Relaxed point defects in AlLaGe3O9 (R-3)

Each is one defect in a periodic cell, named by the atoms that it adds and removes. Nearby atoms may have rearranged, and its site needn't be the most stable one. Unless it was free, the lattice is the bulk crystal's, which may come from another functional.

One O vacancy (Al8Ge24La8O71), relaxed in r2SCAN:
111
Lattice="9.879 0 0 -4.9395 8.5555 0 19.758 -11.4073 14.9983" pbc="T T T"
Ge 7.363 1.413 0.005
Ge 2.415 7.118 0.015
Ge -0.014 2.709 0.099
Ge 5.018 2.998 0.122
Ge 0.046 5.556 0.095
Ge 4.946 5.867 0.062
O 6.636 -0.006 0.979
O 8.92 1.421 1.046
O -0.929 6.858 1.049
O 3.972 7.116 1.046
O 4.02 1.725 1.138
O 6.552 2.686 1.127
O 1.573 5.853 1.142
O 1.5 2.294 1.248
O -0.595 4.149 1.18
O 4.461 4.435 1.233
O 6.45 6.354 1.167
La 4.934 -0.071 2.534
La 7.3 4.448 2.531
La 9.983 -0.02 2.572
La 2.472 4.182 2.567
O 12.563 0.134 3.757
O 13.509 -2.554 3.973
O 10.796 -1.95 3.958
O 8.298 -2.744 4.346
O 6.027 -1.471 4.332
O 8.175 -0.02 4.336
O 10.581 1.719 4.315
O 5.534 4.028 4.315
O 5.791 1.469 4.364
O 3.344 2.653 4.363
O 8.271 2.831 4.369
O 10.568 4.31 4.37
Ge 12.335 -1.428 4.973
Ge 12.17 1.373 5.026
Ge 9.91 -3.026 5.085
Ge 14.898 -2.725 5.095
Ge 7.427 1.432 5.1
Ge 7.522 -1.435 5.372
Ge 4.869 2.71 5.38
Ge 9.827 2.982 5.382
O 9.135 -1.513 6.441
O 13.866 1.353 6.431
O 9.054 -4.266 6.467
O 14.017 -4.154 6.455
O 11.175 -3.076 6.501
O 16.447 -2.846 6.48
O 14.363 -1.628 6.541
O 6.716 0.103 6.499
O 11.472 0.433 6.503
O 8.87 1.473 6.5
O 6.6 2.675 6.5
O 11.518 2.848 6.487
Al 12.3 -4.311 7.18
Al 17.28 -4.272 7.226
Al 9.857 0.04 7.205
Al 14.855 -0.03 7.206
Al 9.862 -2.883 7.81
Al 14.857 -2.84 7.828
Al 7.394 1.42 7.82
Al 12.298 1.467 7.788
O 10.641 -1.292 8.545
O 13.068 -5.577 8.605
O 18.04 -5.603 8.623
O 15.762 -4.262 8.64
O 13.075 -2.958 8.56
O 18.046 -2.971 8.631
O 8.375 0.009 8.628
O 13.286 -0.019 8.556
O 15.561 1.281 8.61
O 10.772 -4.321 8.654
O 15.641 -1.324 8.69
O 10.595 1.38 8.67
Ge 12.345 -1.408 9.622
Ge 19.719 -5.672 9.745
Ge 14.828 -5.716 9.764
Ge 17.271 -1.434 9.79
Ge 12.34 -4.279 9.905
Ge 17.273 -4.263 9.995
Ge 9.837 0.004 9.951
Ge 14.84 0.018 9.952
O 13.919 -4.458 10.737
O 11.721 -2.791 10.694
O 13.839 -1.259 10.709
O 11.449 -0.206 10.694
O 14.173 -7.091 10.804
O 19.115 -7.079 10.753
O 16.336 -5.564 10.78
O 21.252 -5.53 10.756
O 18.863 -4.438 10.788
O 16.629 -2.809 10.804
O 18.819 -1.317 10.757
O 16.414 -0.159 10.799
La 17.208 -7.299 12.514
La 22.141 -6.974 12.537
La 14.697 -2.793 12.54
La 19.986 -2.862 12.577
O 22.595 -2.869 13.81
O 25.613 -9.611 13.91
O 18.291 -8.844 13.925
O 18.271 -5.685 13.91
O 20.687 -4.663 13.905
O 15.82 -4.373 13.89
O 20.779 -9.867 13.98
O 23.216 -8.525 14.003
O 23.216 -5.462 13.959
O 20.465 -7.285 14.114
O 25.437 -6.976 14.119
O 17.979 -2.818 14.214
Ge 17.409 -4.428 14.828
Ge 22.357 -9.784 14.923
